Relaxed structures: Cmcm InVO4(010) on Fd-3m Si(111)

2 cells of InVO4(010) on 6 of Si(111), with [001] along [1-21]; the film is strained by +0.5% and +0.2% in the plane and −0.4% along its normal. The learned potential PET-MAD placed the film on the substrate, for up to three pairs of terminations. DFT then relaxed up to 6 Å on each side of the interface, with the rest of the substrate held and the rest of the film rigid, and the same atoms of each slab alone.

The interface (6 H, 20 In, 80 O, 96 Si and 20 V atoms), relaxed in r2SCAN+rVV10:
222
Lattice="0 6.6516 0 -11.5209 0 0 0 0 60.48" pbc="T T F"
H -11.509 0.006 6.982
H -7.669 0.006 6.982
H -3.829 0.006 6.982
H -9.589 3.332 6.982
H -5.749 3.332 6.982
H -1.909 3.332 6.982
Si -11.512 0.004 8.476
Si -7.672 0.004 8.476
Si -3.832 0.004 8.476
Si -9.592 3.33 8.476
Si -5.752 3.33 8.476
Si -1.911 3.33 8.476
Si -9.593 1.111 9.232
Si -5.753 1.111 9.232
Si -1.913 1.111 9.232
Si -11.513 4.437 9.232
Si -7.673 4.437 9.232
Si -3.833 4.437 9.232
Si -9.591 1.112 11.581
Si -5.751 1.112 11.581
Si -1.911 1.112 11.581
Si -11.512 4.438 11.581
Si -7.671 4.438 11.581
Si -3.831 4.438 11.581
Si -11.511 2.22 12.36
Si -7.671 2.22 12.36
Si -3.831 2.22 12.36
Si -9.591 5.546 12.36
Si -5.751 5.546 12.36
Si -1.911 5.546 12.36
Si -7.681 2.217 14.707
Si -3.84 2.217 14.707
Si 0 2.217 14.707
Si -9.601 5.543 14.707
Si -5.76 5.543 14.707
Si -1.92 5.543 14.707
Si -7.681 0 15.491
Si -3.84 0 15.491
Si 0 0 15.491
Si -9.601 3.326 15.491
Si -5.76 3.326 15.491
Si -1.92 3.326 15.491
Si -7.681 0 17.843
Si -3.84 0 17.843
Si 0 0 17.843
Si -9.601 3.326 17.843
Si -5.76 3.326 17.843
Si -1.92 3.326 17.843
Si -9.601 1.109 18.627
Si -5.76 1.109 18.627
Si -1.92 1.109 18.627
Si -7.681 4.434 18.627
Si -3.84 4.434 18.627
Si 0 4.434 18.627
Si -9.601 1.109 20.978
Si -5.76 1.109 20.978
Si -1.92 1.109 20.978
Si -7.681 4.434 20.978
Si -3.84 4.434 20.978
Si 0 4.434 20.978
Si -7.681 2.217 21.762
Si -3.84 2.217 21.762
Si 0 2.217 21.762
Si -9.601 5.543 21.762
Si -5.76 5.543 21.762
Si -1.92 5.543 21.762
Si -7.681 2.217 24.114
Si -3.84 2.217 24.114
Si 0 2.217 24.114
Si -9.601 5.543 24.114
Si -5.76 5.543 24.114
Si -1.92 5.543 24.114
Si -7.681 0 24.898
Si -3.84 0 24.898
Si 0 0 24.898
Si -9.601 3.326 24.898
Si -5.76 3.326 24.898
Si -1.92 3.326 24.898
Si 0 6.601 27.222
Si -7.675 0.005 27.261
Si -3.848 0.007 27.261
Si -5.761 3.302 27.252
Si -9.621 3.355 27.261
Si -1.902 3.355 27.261
Si -9.64 1.116 27.944
Si -1.881 1.116 27.944
Si -7.663 4.432 28.026
Si -3.859 4.433 28.026
Si -5.762 1.097 28.113
Si -0.001 4.436 28.176
Si -9.737 1.165 30.258
Si -1.786 1.165 30.258
Si -7.624 4.473 30.377
Si -3.899 4.473 30.377
Si -5.761 1.07 30.519
Si -0.001 4.447 30.628
Si -7.794 2.222 31.006
Si -3.729 2.222 31.006
Si -9.522 5.635 31.11
Si -2.002 5.636 31.11
Si -5.762 5.5 31.428
Si -0.001 2.223 31.46
O -8.236 2.099 32.63
O -3.287 2.099 32.631
O -9.025 5.915 32.703
O -2.499 5.915 32.703
V -8.552 0.69 33.607
V -2.973 0.69 33.607
In -5.762 5.388 34.221
In -0.002 5.559 34.345
In -0.002 2.272 34.356
O -7.082 0.494 34.485
O -4.444 0.495 34.483
O -9.863 0.885 34.595
O -1.663 0.885 34.596
O -7.135 3.762 34.645
O -4.391 3.761 34.644
O -10.072 3.819 34.676
O -1.454 3.819 34.676
In -5.763 2.171 34.894
V -8.634 3.804 35.661
V -2.892 3.804 35.661
O -5.762 5.82 36.477
O -0.002 5.776 36.537
O -0.003 1.821 36.57
O -8.593 2.451 36.618
O -2.934 2.45 36.618
O -8.628 5.18 36.586
O -2.898 5.18 36.586
O -5.763 1.921 36.897
V -0.002 0.456 37.519
V -5.762 0.391 37.592
O -10.039 0.398 38.53
O -7.246 0.396 38.531
O -4.278 0.398 38.53
O -1.485 0.396 38.531
In -8.642 2.06 38.714
In -2.881 2.06 38.714
In -8.642 5.385 38.714
In -2.882 5.385 38.714
O -10.038 3.723 38.901
O -7.244 3.722 38.894
O -4.278 3.723 38.901
O -1.484 3.722 38.894
V -5.763 3.723 39.867
V -0.003 3.723 39.867
O -8.642 1.77 40.824
O -2.882 1.77 40.824
O -5.764 2.349 40.812
O -0.004 2.349 40.812
O -5.764 5.096 40.812
O -0.004 5.096 40.812
O -8.642 5.675 40.824
O -2.881 5.675 40.824
V -8.643 0.397 41.769
V -2.882 0.397 41.769
O -10.126 0.396 42.739
O -7.159 0.398 42.738
O -4.365 0.396 42.739
O -1.398 0.398 42.738
In -5.761 2.06 42.922
In -0.001 2.06 42.922
In -5.762 5.385 42.922
In -0.002 5.385 42.922
O -10.124 3.722 43.102
O -7.158 3.723 43.109
O -4.364 3.722 43.102
O -1.398 3.723 43.109
V -8.643 3.723 44.075
V -2.883 3.723 44.075
O -5.762 1.77 45.032
O -0.001 1.77 45.032
O -8.644 2.349 45.02
O -2.884 2.349 45.02
O -8.645 5.096 45.02
O -2.884 5.096 45.02
O -5.762 5.675 45.032
O -0.001 5.675 45.032
V -5.762 0.397 45.977
V -0.002 0.397 45.977
O -10.039 0.398 46.946
O -7.246 0.396 46.947
O -4.278 0.398 46.946
O -1.485 0.396 46.947
In -8.642 2.06 47.13
In -2.881 2.06 47.13
In -8.642 5.385 47.13
In -2.882 5.385 47.13
O -10.038 3.723 47.317
O -7.244 3.722 47.31
O -4.278 3.723 47.317
O -1.484 3.722 47.31
V -5.763 3.723 48.255
V -0.003 3.723 48.255
O -5.764 2.331 49.154
O -0.004 2.331 49.154
O -5.764 5.114 49.154
O -0.004 5.114 49.154
O -8.646 1.734 49.286
O -2.885 1.734 49.286
O -8.646 5.714 49.284
O -2.885 5.714 49.284
V -8.649 0.397 50.267
V -2.888 0.397 50.267
O -10.185 0.396 51.213
O -7.114 0.398 51.215
O -4.424 0.396 51.213
O -1.354 0.398 51.215
In -5.769 2.1 51.26
In -0.009 2.1 51.26
In -5.772 5.347 51.259
In -0.011 5.347 51.259
O -7.087 3.722 51.548
O -1.326 3.722 51.548
O -10.215 3.723 51.56
O -4.455 3.723 51.56
V -8.647 3.718 52.576
V -2.886 3.718 52.576
O -8.644 2.372 53.46
O -2.884 2.372 53.46
O -8.642 5.047 53.483
O -2.882 5.047 53.483

The strained slab of Cmcm InVO4(010) alone (20 In, 80 O and 20 V atoms), relaxed in r2SCAN+rVV10:
120
Lattice="0 6.6516 0 -11.5209 0 0 0 0 34.56" pbc="T T F"
O -2.833 1.526 6.636
O -8.374 6.017 6.81
O -2.762 5.58 7.229
O -7.567 1.923 7.397
V -2.904 0.434 7.8
V -8.409 0.515 7.906
O -10.176 0.632 8.538
O -4.609 0.514 8.611
O -1.34 0.627 8.839
In -6.004 2.071 8.861
O -10.162 3.945 9.036
In -0.03 5.635 9.005
In -11.499 2.219 9.06
O -4.416 3.732 9.092
O -1.336 3.879 9.104
O -7.295 0.098 9.203
In -5.667 5.447 9.203
O -7.129 3.882 9.253
V -2.891 3.838 10.027
V -8.679 3.903 10.087
O -5.773 1.81 10.993
O -8.717 2.536 11.034
O -2.845 2.522 11.034
O -2.928 5.187 11.002
O -8.72 5.216 11.089
O -11.506 5.868 11.103
O -11.495 1.977 11.155
O -5.698 5.701 11.295
V -5.763 0.529 12.042
V 0 0.581 12.049
O -10.041 0.576 12.993
O -7.248 0.575 12.995
O -4.281 0.576 12.993
O -1.487 0.575 12.995
In -8.644 2.238 13.178
In -2.884 2.238 13.178
In -8.645 5.564 13.178
In -2.884 5.564 13.178
O -10.041 3.901 13.364
O -7.247 3.901 13.357
O -4.28 3.901 13.364
O -1.486 3.901 13.357
V -5.765 3.901 14.33
V -0.005 3.901 14.33
O -8.644 1.948 15.288
O -2.884 1.948 15.288
O -5.767 2.528 15.275
O -0.006 2.528 15.275
O -5.767 5.274 15.275
O -0.006 5.274 15.275
O -8.644 5.854 15.287
O -2.884 5.854 15.287
V -8.645 0.576 16.233
V -2.884 0.576 16.233
O -10.128 0.575 17.203
O -7.161 0.576 17.201
O -4.368 0.575 17.203
O -1.401 0.576 17.201
In -5.764 2.238 17.386
In -0.003 2.238 17.386
In -5.764 5.564 17.386
In -0.004 5.564 17.386
O -10.127 3.901 17.565
O -7.16 3.901 17.572
O -4.366 3.901 17.565
O -1.4 3.901 17.572
V -8.646 3.901 18.538
V -2.885 3.901 18.538
O -5.764 1.948 19.496
O -0.004 1.948 19.496
O -8.647 2.528 19.483
O -2.886 2.528 19.483
O -8.647 5.274 19.483
O -2.886 5.274 19.483
O -5.764 5.854 19.496
O -0.004 5.854 19.496
V -5.764 0.576 20.441
V -0.004 0.576 20.441
O -10.041 0.576 21.409
O -7.248 0.575 21.411
O -4.281 0.576 21.409
O -1.487 0.575 21.411
In -8.644 2.238 21.594
In -2.884 2.238 21.594
In -8.645 5.564 21.593
In -2.884 5.564 21.593
O -10.041 3.901 21.78
O -7.247 3.901 21.773
O -4.28 3.901 21.78
O -1.486 3.901 21.773
V -5.765 3.902 22.718
V -0.005 3.902 22.718
O -5.767 2.51 23.618
O -0.006 2.51 23.618
O -5.767 5.293 23.618
O -0.006 5.293 23.618
O -8.648 1.912 23.749
O -2.888 1.912 23.749
O -8.648 5.893 23.748
O -2.888 5.893 23.748
V -8.651 0.576 24.73
V -2.891 0.576 24.73
O -10.187 0.575 25.676
O -7.116 0.577 25.678
O -4.426 0.575 25.676
O -1.356 0.577 25.678
In -5.772 2.279 25.723
In -0.011 2.279 25.723
In -5.774 5.525 25.723
In -0.013 5.525 25.723
O -10.218 3.902 26.024
O -7.089 3.901 26.011
O -4.457 3.902 26.024
O -1.329 3.901 26.011
V -8.649 3.896 27.039
V -2.889 3.896 27.039
O -8.646 2.55 27.923
O -2.886 2.55 27.923
O -8.645 5.226 27.947
O -2.884 5.226 27.947
